Relaxed structures: P4/nmm LaOF(001) on P-43m Cu3NbSe4(100)

4 cells of LaOF(001) on 2 of Cu3NbSe4(100), with [100] along [011]; the film is strained by −2.1% and −2.1% in the plane and +1.7% along its normal. The learned potential PET-MAD placed the film on the substrate, for up to three pairs of terminations. DFT then relaxed up to 6 Å on each side of the interface, with the rest of the substrate held and the rest of the film rigid, and the same atoms of each slab alone.

The interface (24 Cu, 32 F, 32 La, 8 Nb, 32 O and 32 Se atoms), relaxed in r2SCAN+rVV10:
160
Lattice="5.6223 5.6223 0 -5.6223 5.6223 0 0 0 60.48" pbc="T T F"
Cu 2.804 2.813 7.307
Se 1.373 1.376 8.442
Se -1.383 4.239 8.421
Se 1.382 7.003 8.418
Se -1.377 9.865 8.441
Cu -0.012 2.856 9.844
Cu -2.77 5.608 9.842
Cu 2.76 5.633 9.843
Cu 0.01 8.381 9.843
Nb 2.81 8.432 9.753
Nb 2.809 2.81 9.891
Se 4.21 7.029 11.213
Se 1.406 9.831 11.213
Se 1.393 4.223 11.279
Se -1.401 7.014 11.277
Cu -2.811 2.811 12.636
Cu 2.811 2.811 12.636
Se 1.397 1.397 14.032
Se -1.397 4.226 14.032
Se 4.226 4.226 14.032
Se 1.397 7.019 14.032
Nb -2.811 2.811 15.447
Cu 0 2.811 15.447
Nb 2.811 2.811 15.447
Cu -2.811 5.622 15.447
Cu 2.811 5.622 15.447
Cu 0 8.433 15.447
Se -1.397 1.397 16.861
Se -4.226 4.226 16.861
Se 1.397 4.226 16.861
Se -1.397 7.019 16.861
Cu -2.811 2.811 18.258
Cu 2.811 2.811 18.258
Se 1.397 1.397 19.655
Se -1.397 4.226 19.655
Se 4.226 4.226 19.655
Se 1.397 7.019 19.655
Nb -2.811 2.811 21.069
Cu 0 2.811 21.069
Nb 2.811 2.811 21.069
Cu -2.811 5.622 21.069
Cu 2.811 5.622 21.069
Cu 0 8.433 21.069
Se -1.397 1.397 22.483
Se -4.226 4.226 22.483
Se 1.397 4.226 22.483
Se -1.397 7.019 22.483
Cu -2.784 2.838 23.834
Cu 2.808 2.81 23.915
Se -1.359 4.271 25.214
Se 1.401 7.031 25.189
Se 1.425 1.435 25.348
Se 4.202 4.213 25.299
Nb -2.795 2.838 26.577
Cu 2.746 5.628 26.639
Cu -0.004 8.377 26.636
Cu 0.018 2.901 26.689
Cu -2.729 5.65 26.686
Nb 2.827 2.837 26.807
Se 4.239 6.997 27.99
Se 1.361 9.876 27.983
Se 1.382 4.293 28.128
Se -1.339 7.013 28.127
Cu 2.654 8.295 29.141
F -1.668 3.984 30.253
F 1.349 1.379 30.4
F 4.489 4.52 30.587
F 1.754 7.408 30.627
La -0.733 2.034 31.53
La -3.62 4.92 31.529
La 2.135 4.91 31.528
La -0.745 7.789 31.527
O 0.647 3.477 32.703
O -2.178 6.301 32.703
O 0.61 6.264 32.781
O 3.442 6.266 32.816
O 0.612 9.096 32.815
O 0.61 0.641 32.93
O 3.416 3.449 32.855
O -2.195 3.46 32.88
La -0.784 4.871 34.046
La 2.024 2.056 34.09
La 4.834 4.866 34.134
La 2.028 7.683 34.085
F 0.617 0.648 35.759
F -2.194 3.459 35.759
F 0.616 3.46 35.758
F 3.428 3.459 35.759
F -2.195 6.271 35.758
F 0.617 6.271 35.759
F 3.427 6.271 35.758
F 0.616 9.082 35.758
La -0.789 2.053 37.424
La -3.6 4.864 37.424
La 2.022 4.864 37.424
La -0.789 7.676 37.424
O 0.617 0.649 38.707
O -2.194 3.46 38.707
O 0.615 3.459 38.708
O 3.428 3.46 38.707
O -2.196 6.27 38.708
O 0.617 6.271 38.707
O 3.426 6.27 38.708
O 0.615 9.081 38.708
La 2.022 2.054 39.991
La -0.789 4.865 39.991
La 4.833 4.865 39.991
La 2.022 7.677 39.991
F 0.617 0.648 41.657
F -2.194 3.459 41.657
F 0.616 3.46 41.656
F 3.428 3.459 41.657
F -2.195 6.271 41.656
F 0.617 6.271 41.657
F 3.427 6.271 41.656
F 0.616 9.082 41.656
La -0.789 2.053 43.321
La -3.6 4.864 43.321
La 2.022 4.864 43.321
La -0.789 7.676 43.321
O 0.617 0.649 44.604
O -2.194 3.46 44.604
O 0.615 3.459 44.606
O 3.428 3.46 44.604
O -2.196 6.27 44.606
O 0.617 6.271 44.604
O 3.426 6.27 44.606
O 0.615 9.081 44.606
La 2.022 2.054 45.889
La -0.789 4.865 45.889
La 4.833 4.865 45.889
La 2.022 7.677 45.889
F 0.617 0.648 47.555
F -2.194 3.459 47.555
F 0.616 3.46 47.554
F 3.428 3.459 47.555
F -2.195 6.271 47.554
F 0.617 6.271 47.555
F 3.427 6.271 47.554
F 0.616 9.082 47.554
La -0.787 2.055 49.232
La -3.598 4.867 49.232
La 2.024 4.867 49.232
La -0.787 7.678 49.232
O 0.613 3.463 50.411
O -2.198 6.275 50.411
O 3.424 6.275 50.411
O 0.613 9.086 50.411
O 0.615 0.653 50.625
O -2.196 3.464 50.625
O 3.426 3.464 50.625
O 0.615 6.275 50.625
La 2.024 2.055 51.823
La -0.787 4.866 51.823
La 4.836 4.866 51.823
La 2.024 7.677 51.823
F 0.641 3.488 53.202
F -2.17 6.3 53.202
F 3.452 6.3 53.202
F 0.641 9.111 53.202

The strained slab of P4/nmm LaOF(001) alone (32 F, 32 La and 32 O atoms), relaxed in r2SCAN+rVV10:
96
Lattice="5.6223 5.6223 0 -5.6223 5.6223 0 0 0 38.4" pbc="T T F"
F 0.535 0.586 7.679
F -2.263 3.41 7.678
F 3.346 3.396 7.679
F 0.548 6.22 7.678
La -0.799 2.063 9.046
La -3.61 4.874 9.046
La 2.013 4.873 9.046
La -0.798 7.684 9.046
O 0.61 3.472 10.228
O -2.201 6.283 10.228
O 3.422 6.283 10.228
O 0.61 9.094 10.228
O 0.613 0.662 10.455
O -2.199 3.473 10.454
O 3.424 3.474 10.455
O 0.612 6.284 10.454
La 2.016 2.068 11.636
La -0.795 4.878 11.636
La 4.828 4.878 11.636
La 2.016 7.689 11.636
F 0.611 0.661 13.303
F -2.2 3.472 13.303
F 0.61 3.472 13.302
F 3.422 3.472 13.303
F -2.201 6.283 13.302
F 0.611 6.283 13.303
F 3.421 6.283 13.302
F 0.61 9.095 13.302
La -0.795 2.066 14.967
La -3.606 4.877 14.967
La 2.016 4.877 14.967
La -0.795 7.688 14.967
O 0.611 0.661 16.25
O -2.2 3.472 16.25
O 0.609 3.472 16.251
O 3.422 3.472 16.25
O -2.202 6.283 16.251
O 0.611 6.283 16.25
O 3.42 6.283 16.251
O 0.609 9.094 16.251
La 2.016 2.067 17.535
La -0.795 4.878 17.535
La 4.827 4.878 17.535
La 2.016 7.689 17.535
F 0.611 0.661 19.201
F -2.2 3.472 19.201
F 0.61 3.472 19.2
F 3.422 3.472 19.201
F -2.201 6.283 19.2
F 0.611 6.283 19.201
F 3.421 6.283 19.2
F 0.61 9.095 19.2
La -0.795 2.066 20.865
La -3.606 4.877 20.865
La 2.016 4.877 20.865
La -0.795 7.688 20.865
O 0.611 0.661 22.148
O -2.2 3.472 22.148
O 0.609 3.472 22.149
O 3.422 3.472 22.148
O -2.202 6.283 22.149
O 0.611 6.283 22.148
O 3.42 6.283 22.149
O 0.609 9.094 22.149
La 2.016 2.067 23.433
La -0.795 4.878 23.433
La 4.827 4.878 23.433
La 2.016 7.689 23.433
F 0.611 0.661 25.099
F -2.2 3.472 25.099
F 0.61 3.472 25.097
F 3.422 3.472 25.099
F -2.201 6.283 25.097
F 0.611 6.283 25.099
F 3.421 6.283 25.097
F 0.61 9.095 25.097
La -0.793 2.068 26.776
La -3.604 4.879 26.776
La 2.018 4.879 26.776
La -0.793 7.69 26.776
O 0.607 3.476 27.954
O -2.204 6.287 27.954
O 3.418 6.287 27.954
O 0.607 9.098 27.954
O 0.609 0.665 28.168
O -2.202 3.476 28.168
O 3.42 3.476 28.168
O 0.609 6.287 28.168
La 2.018 2.068 29.367
La -0.793 4.879 29.367
La 4.829 4.879 29.367
La 2.018 7.69 29.367
F 0.635 3.501 30.745
F -2.176 6.312 30.745
F 3.446 6.312 30.745
F 0.635 9.123 30.745
